Relaxed structures from a DFT study of one Bi atom on free-standing pristine monolayer 1H-WS2

They can include metastable forms and reference structures, such as a clean host or a free molecule. Learned potentials proposed many of the starting structures, and made any amorphous part.

A slab (BiS54W27, net moment 1 μB), relaxed in r2SCAN+rVV10:
82
Lattice="14.2655 8.2362 0 -14.2655 8.2362 0 0 0 17" pbc="T T F"
S -6.339 3.659 5.693
S -3.171 3.669 5.68
S 0.007 3.668 5.682
S 3.175 3.659 5.694
S -11.094 6.404 5.697
S -7.923 6.404 5.695
S -4.753 6.407 5.694
S -1.582 6.404 5.696
S 1.589 6.406 5.694
S 4.759 6.404 5.695
S 7.93 6.403 5.697
S -12.667 9.146 5.677
S -9.504 9.149 5.694
S -6.337 9.149 5.697
S -3.167 9.149 5.696
S 0.003 9.148 5.696
S 3.173 9.149 5.697
S 6.34 9.149 5.694
S 9.502 9.146 5.676
S 12.684 9.145 5.703
S -7.921 11.895 5.695
S -4.753 11.893 5.696
S -1.582 11.894 5.697
S 1.589 11.892 5.696
S 4.757 11.895 5.695
S -3.17 14.636 5.689
S 0.007 14.636 5.689
W 0.031 1.835 7.238
W 11.071 10.073 7.234
W -7.924 4.574 7.257
W -4.751 4.575 7.255
W -1.583 4.566 7.251
W 1.588 4.575 7.255
W 4.76 4.574 7.258
W -12.682 7.326 7.257
W -9.507 7.32 7.258
W -6.338 7.319 7.259
W -3.168 7.319 7.259
W 0.004 7.318 7.259
W 3.174 7.318 7.259
W 6.343 7.32 7.258
W 9.518 7.326 7.256
W -11.093 10.06 7.254
W -7.922 10.066 7.259
W -4.751 10.063 7.26
W -1.582 10.063 7.26
W 1.587 10.063 7.26
W 4.758 10.066 7.259
W 7.93 10.061 7.254
W -6.336 12.809 7.26
W -3.171 12.81 7.258
W 0.007 12.81 7.258
W 3.172 12.808 7.259
W -1.581 15.533 7.256
S -1.583 0.916 8.795
S 1.582 0.917 8.821
S -6.337 3.658 8.818
S -3.17 3.65 8.817
S 0.006 3.651 8.817
S 3.173 3.657 8.819
S -11.095 6.407 8.82
S -7.923 6.403 8.822
S -4.752 6.402 8.821
S -1.582 6.396 8.818
S 1.589 6.403 8.822
S 4.76 6.403 8.822
S 7.932 6.408 8.82
S -6.338 9.149 8.823
S -3.166 9.148 8.824
S 0.002 9.147 8.824
S 3.174 9.149 8.823
S -9.509 9.15 8.821
S 6.345 9.15 8.821
S 9.52 9.155 8.82
S -7.922 11.896 8.823
S -4.753 11.893 8.824
S -1.582 11.895 8.821
S 1.589 11.893 8.823
S 4.758 11.896 8.823
S -3.168 14.639 8.824
S 0.004 14.639 8.825
Bi 12.686 9.083 11.324

A slab (BiS54W27, net moment 1 μB), relaxed in r2SCAN+rVV10:
82
Lattice="14.2655 8.2362 0 -14.2655 8.2362 0 0 0 17" pbc="T T F"
S -1.587 0.924 5.685
S 1.586 0.926 5.681
S -6.342 3.663 5.696
S -3.172 3.665 5.695
S -0.001 3.662 5.697
S 3.171 3.665 5.695
S 6.341 3.663 5.696
S -11.088 6.407 5.687
S -7.923 6.408 5.695
S -4.756 6.408 5.697
S -1.586 6.407 5.695
S 1.585 6.407 5.695
S 4.755 6.408 5.696
S 7.922 6.408 5.696
S 11.088 6.408 5.689
S -9.51 9.154 5.695
S -6.34 9.154 5.695
S -3.173 9.151 5.694
S -0.001 9.152 5.692
S 3.171 9.151 5.694
S 6.339 9.154 5.696
S 9.509 9.154 5.696
S -4.756 11.9 5.697
S -1.595 11.89 5.675
S 1.593 11.89 5.677
S 4.754 11.9 5.696
S -0.002 14.648 5.703
W -12.663 7.343 7.246
W -0.003 12.785 7.23
W -3.167 1.835 7.256
W 0.001 1.826 7.258
W 3.166 1.834 7.255
W -7.926 4.579 7.259
W -4.757 4.578 7.26
W -1.587 4.578 7.259
W 1.586 4.578 7.259
W 4.756 4.578 7.259
W 7.924 4.579 7.26
W -9.509 7.322 7.257
W -6.341 7.324 7.26
W -3.17 7.323 7.259
W -0.001 7.322 7.257
W 3.169 7.322 7.259
W 6.339 7.324 7.26
W 9.508 7.321 7.258
W 12.662 7.34 7.252
W -7.925 10.07 7.259
W -4.755 10.068 7.259
W -1.587 10.071 7.254
W 1.586 10.07 7.254
W 4.754 10.068 7.258
W 7.923 10.07 7.259
W -3.162 12.814 7.254
W 3.161 12.815 7.252
S -1.586 0.917 8.825
S 1.585 0.914 8.823
S -6.342 3.663 8.824
S -3.171 3.663 8.823
S 0 3.659 8.821
S 3.17 3.662 8.822
S 6.341 3.663 8.823
S -11.098 6.411 8.82
S -7.926 6.409 8.823
S -4.755 6.409 8.823
S -1.585 6.408 8.822
S 1.583 6.408 8.822
S 4.754 6.408 8.823
S 7.924 6.408 8.823
S 11.094 6.409 8.822
S -9.512 9.154 8.82
S -6.34 9.155 8.823
S -3.169 9.155 8.821
S -0.001 9.155 8.818
S 3.168 9.155 8.821
S 6.339 9.155 8.823
S 9.51 9.154 8.821
S -4.749 11.901 8.819
S -1.575 11.903 8.818
S 1.574 11.902 8.817
S 4.747 11.901 8.819
S 0 14.642 8.795
Bi -0.022 14.689 11.325

A slab (BiS54W27, net moment 1 μB), relaxed in r2SCAN+rVV10:
82
Lattice="14.2655 8.2362 0 -14.2655 8.2362 0 0 0 17" pbc="T T F"
S -1.585 0.914 5.374
S 1.583 0.914 5.375
S -6.342 3.661 5.375
S -3.171 3.662 5.374
S -0.001 3.659 5.377
S 3.17 3.662 5.374
S 6.34 3.661 5.375
S -11.098 6.406 5.377
S -7.927 6.406 5.376
S -4.757 6.406 5.375
S -1.586 6.405 5.376
S 1.584 6.405 5.376
S 4.755 6.406 5.375
S 7.925 6.406 5.376
S 11.096 6.406 5.377
S -0.001 9.15 5.375
S -9.51 9.151 5.374
S -6.341 9.151 5.375
S -3.171 9.151 5.375
S 3.169 9.151 5.375
S 6.339 9.151 5.375
S 9.508 9.151 5.374
S -4.755 11.897 5.376
S -1.587 11.896 5.374
S 1.585 11.896 5.374
S 4.753 11.897 5.376
S -0.001 14.643 5.375
W -3.172 1.831 6.935
W -0.001 1.829 6.94
W 3.171 1.831 6.935
W -7.927 4.576 6.939
W -4.757 4.576 6.938
W -1.587 4.574 6.94
W 1.585 4.574 6.94
W 4.755 4.576 6.938
W 7.925 4.576 6.939
W -12.682 7.322 6.941
W -9.512 7.322 6.94
W -6.341 7.321 6.939
W -3.171 7.321 6.939
W -0.001 7.32 6.939
W 3.169 7.321 6.939
W 6.339 7.321 6.939
W 9.51 7.322 6.939
W 12.681 7.321 6.94
W -7.925 10.067 6.938
W -4.756 10.066 6.939
W -1.586 10.065 6.939
W 1.584 10.065 6.939
W 4.754 10.066 6.939
W 7.923 10.067 6.938
W -3.17 12.812 6.94
W -0.001 12.81 6.935
W 3.168 12.812 6.94
S -1.588 0.916 8.502
S 1.586 0.916 8.502
S -6.342 3.661 8.502
S -3.172 3.66 8.502
S -0.001 3.659 8.505
S 3.17 3.66 8.502
S 6.34 3.661 8.502
S -11.097 6.406 8.505
S -7.927 6.406 8.503
S -4.757 6.406 8.502
S -1.586 6.405 8.503
S 1.584 6.405 8.503
S 4.755 6.406 8.502
S 7.925 6.406 8.503
S 11.095 6.406 8.505
S -9.511 9.153 8.502
S -6.341 9.151 8.502
S -3.171 9.151 8.502
S -0.001 9.15 8.502
S 3.169 9.151 8.502
S 6.339 9.151 8.502
S 9.509 9.153 8.502
S -4.755 11.897 8.503
S -1.585 11.896 8.502
S 1.583 11.896 8.502
S 4.753 11.897 8.503
S -0.001 14.64 8.502
Bi -0.013 0.01 11.626

A slab (BiS54W27, net moment 1 μB), relaxed in r2SCAN+rVV10:
82
Lattice="14.2655 8.2362 0 -14.2655 8.2362 0 0 0 17" pbc="T T F"
S -1.586 0.915 5.335
S 1.584 0.915 5.335
S -6.342 3.661 5.338
S -3.172 3.661 5.337
S -0.001 3.66 5.335
S 3.169 3.661 5.337
S 6.339 3.661 5.338
S -11.097 6.405 5.337
S -7.927 6.406 5.338
S -4.757 6.406 5.338
S -1.587 6.406 5.337
S 1.584 6.406 5.337
S 4.754 6.406 5.338
S 7.924 6.406 5.338
S 11.094 6.405 5.337
S -9.511 9.152 5.337
S -6.341 9.151 5.338
S -3.172 9.151 5.338
S -0.001 9.151 5.338
S 3.169 9.151 5.338
S 6.339 9.151 5.338
S 9.509 9.152 5.337
S -4.756 11.897 5.338
S -1.586 11.896 5.338
S 1.584 11.896 5.338
S 4.754 11.897 5.338
S -0.001 14.641 5.337
W -3.171 1.831 6.899
W -0.001 1.83 6.9
W 3.169 1.831 6.899
W -7.927 4.576 6.901
W -4.757 4.576 6.901
W -1.587 4.575 6.899
W 1.584 4.575 6.899
W 4.754 4.576 6.901
W 7.924 4.576 6.901
W -12.682 7.321 6.899
W -9.512 7.321 6.901
W -6.342 7.321 6.901
W -3.172 7.321 6.901
W -0.001 7.32 6.901
W 3.169 7.321 6.901
W 6.339 7.321 6.901
W 9.51 7.321 6.901
W 12.68 7.321 6.899
W -7.926 10.067 6.901
W -4.756 10.066 6.901
W -1.586 10.066 6.901
W 1.584 10.066 6.901
W 4.754 10.066 6.901
W 7.924 10.067 6.901
W -3.171 12.812 6.901
W -0.001 12.811 6.901
W 3.169 12.812 6.901
S -1.586 0.915 8.463
S 1.584 0.915 8.462
S -6.342 3.661 8.465
S -3.171 3.66 8.465
S -0.001 3.66 8.462
S 3.169 3.66 8.465
S 6.339 3.661 8.465
S -11.097 6.406 8.464
S -7.927 6.406 8.464
S -4.757 6.406 8.465
S -1.586 6.405 8.464
S 1.584 6.405 8.464
S 4.754 6.406 8.465
S 7.925 6.406 8.464
S 11.095 6.406 8.464
S -9.512 9.152 8.464
S -6.342 9.151 8.465
S -3.171 9.151 8.465
S -0.001 9.151 8.464
S 3.169 9.151 8.465
S 6.339 9.151 8.465
S 9.51 9.152 8.464
S -4.756 11.897 8.465
S -1.586 11.896 8.465
S 1.584 11.896 8.465
S 4.754 11.897 8.465
S -0.001 14.642 8.465
Bi 0.014 1.827 11.665

A slab (BiS54W27, net moment 1 μB), relaxed in r2SCAN+rVV10:
82
Lattice="14.2655 8.2362 0 -14.2655 8.2362 0 0 0 17" pbc="T T F"
S 12.113 8.821 6.592
S 1.588 6.709 6.841
S -9.249 9.003 6.841
S 0.08 3.946 6.924
S -7.841 6.325 6.924
S 7.809 6.339 6.926
S -11.026 6.372 6.924
S -4.714 6.357 6.938
S 4.699 6.4 6.934
S -1.579 6.487 6.922
S -12.398 9.079 6.924
S -6.258 9.082 6.921
S 6.248 9.125 6.925
S 9.293 9.061 6.916
S -3.159 9.155 6.926
S -0.029 9.266 6.924
S 3.152 9.259 6.921
S -4.825 11.831 6.924
S 7.927 11.849 6.93
S -7.96 11.851 6.934
S -1.626 11.922 6.929
S 4.764 11.906 6.926
S 1.563 11.957 6.938
S -3.355 14.5 6.917
S -3.157 3.611 6.97
S 3.106 3.625 6.991
S -0.036 14.675 6.968
Bi -0.782 1.388 8.5
W 1.39 2.634 8.5
W -4.75 4.523 8.5
W 4.737 4.566 8.5
W -1.601 4.699 8.5
W 1.601 5.081 8.5
W -9.388 7.242 8.5
W 9.36 7.234 8.5
W -6.283 7.264 8.5
W -3.153 7.34 8.5
W 6.258 7.297 8.5
W -0.007 7.469 8.5
W 3.16 7.457 8.5
W -10.652 9.828 8.5
W 10.83 9.927 8.5
W -7.815 9.991 8.5
W -4.741 10.024 8.5
W 7.805 10.022 8.5
W -1.611 10.115 8.5
W 1.563 10.145 8.5
W 4.725 10.102 8.5
W -3.269 12.73 8.5
W -6.403 12.753 8.5
W -0.043 12.843 8.5
W 3.193 12.819 8.5
W 6.369 12.766 8.5
W -1.831 15.396 8.5
W 1.675 15.484 8.5
S -3.157 3.61 10.031
S 3.106 3.624 10.009
S -0.036 14.676 10.032
S 0.08 3.945 10.077
S -7.842 6.325 10.077
S 7.81 6.339 10.075
S -11.027 6.373 10.076
S -4.714 6.357 10.062
S 4.699 6.4 10.066
S -1.579 6.487 10.079
S -12.398 9.079 10.077
S -6.258 9.082 10.08
S 6.249 9.125 10.076
S 9.293 9.061 10.085
S -3.159 9.155 10.074
S -0.029 9.266 10.077
S 3.152 9.259 10.08
S -4.824 11.831 10.076
S 7.927 11.849 10.071
S -7.96 11.851 10.066
S -1.626 11.922 10.071
S 4.764 11.906 10.074
S 1.563 11.957 10.063
S -3.355 14.5 10.083
S 1.588 6.709 10.16
S -9.249 9.003 10.16
S 12.113 8.821 10.408

A slab (BiS54W27, net moment 1 μB), relaxed in r2SCAN+rVV10:
82
Lattice="14.2655 8.2362 0 -14.2655 8.2362 0 0 0 17" pbc="T T F"
S -6.345 3.678 5.574
S -3.172 3.674 5.574
S -0.002 3.652 5.586
S 3.167 3.674 5.574
S 6.341 3.678 5.574
S -11.105 6.436 5.575
S -7.93 6.425 5.577
S -4.755 6.423 5.574
S -1.585 6.416 5.575
S 1.58 6.416 5.575
S 4.751 6.423 5.574
S 7.925 6.426 5.577
S 11.101 6.436 5.575
S -12.68 9.14 5.59
S 12.676 9.139 5.59
S -9.509 9.166 5.577
S -6.339 9.168 5.573
S -3.166 9.17 5.57
S -0.003 9.17 5.571
S 3.162 9.17 5.57
S 6.334 9.168 5.573
S 9.505 9.165 5.577
S -4.751 11.918 5.573
S -1.564 11.927 5.561
S 1.56 11.927 5.561
S 4.746 11.918 5.572
S -0.001 14.674 5.586
W -3.183 1.846 7.136
W 3.178 1.846 7.137
W -7.931 4.594 7.136
W -4.758 4.592 7.137
W -1.586 4.585 7.14
W 1.582 4.585 7.14
W 4.753 4.592 7.137
W 7.926 4.594 7.136
W -9.513 7.337 7.145
W -6.34 7.338 7.138
W -3.168 7.339 7.136
W -0.002 7.338 7.136
W 3.164 7.339 7.136
W 6.336 7.339 7.137
W 9.509 7.337 7.145
W -7.922 10.083 7.137
W -4.751 10.084 7.134
W -1.582 10.093 7.131
W 1.577 10.093 7.13
W 4.747 10.084 7.133
W 7.918 10.083 7.137
W -3.158 12.838 7.132
W 3.153 12.838 7.132
W -0.003 12.873 7.124
W -1.591 15.523 7.147
W 1.587 15.525 7.147
W -0.002 1.819 7.153
S -6.346 3.678 8.699
S -3.174 3.676 8.702
S -0.002 3.664 8.705
S 3.17 3.676 8.702
S 6.342 3.678 8.699
S -7.925 6.421 8.703
S -4.754 6.424 8.7
S -1.585 6.421 8.7
S 1.581 6.421 8.699
S 4.75 6.424 8.7
S 7.92 6.421 8.703
S -12.665 9.15 8.694
S 12.66 9.149 8.692
S -9.505 9.169 8.704
S -6.335 9.17 8.699
S -3.165 9.175 8.697
S -0.002 9.174 8.697
S 3.16 9.175 8.696
S 6.331 9.17 8.699
S 9.501 9.17 8.704
S -4.747 11.914 8.695
S -1.567 11.943 8.681
S 1.562 11.943 8.68
S 4.742 11.914 8.694
S -3.17 14.636 8.721
S 3.166 14.637 8.721
Bi -0.003 14.945 9.988
S 0.032 13.116 11.439
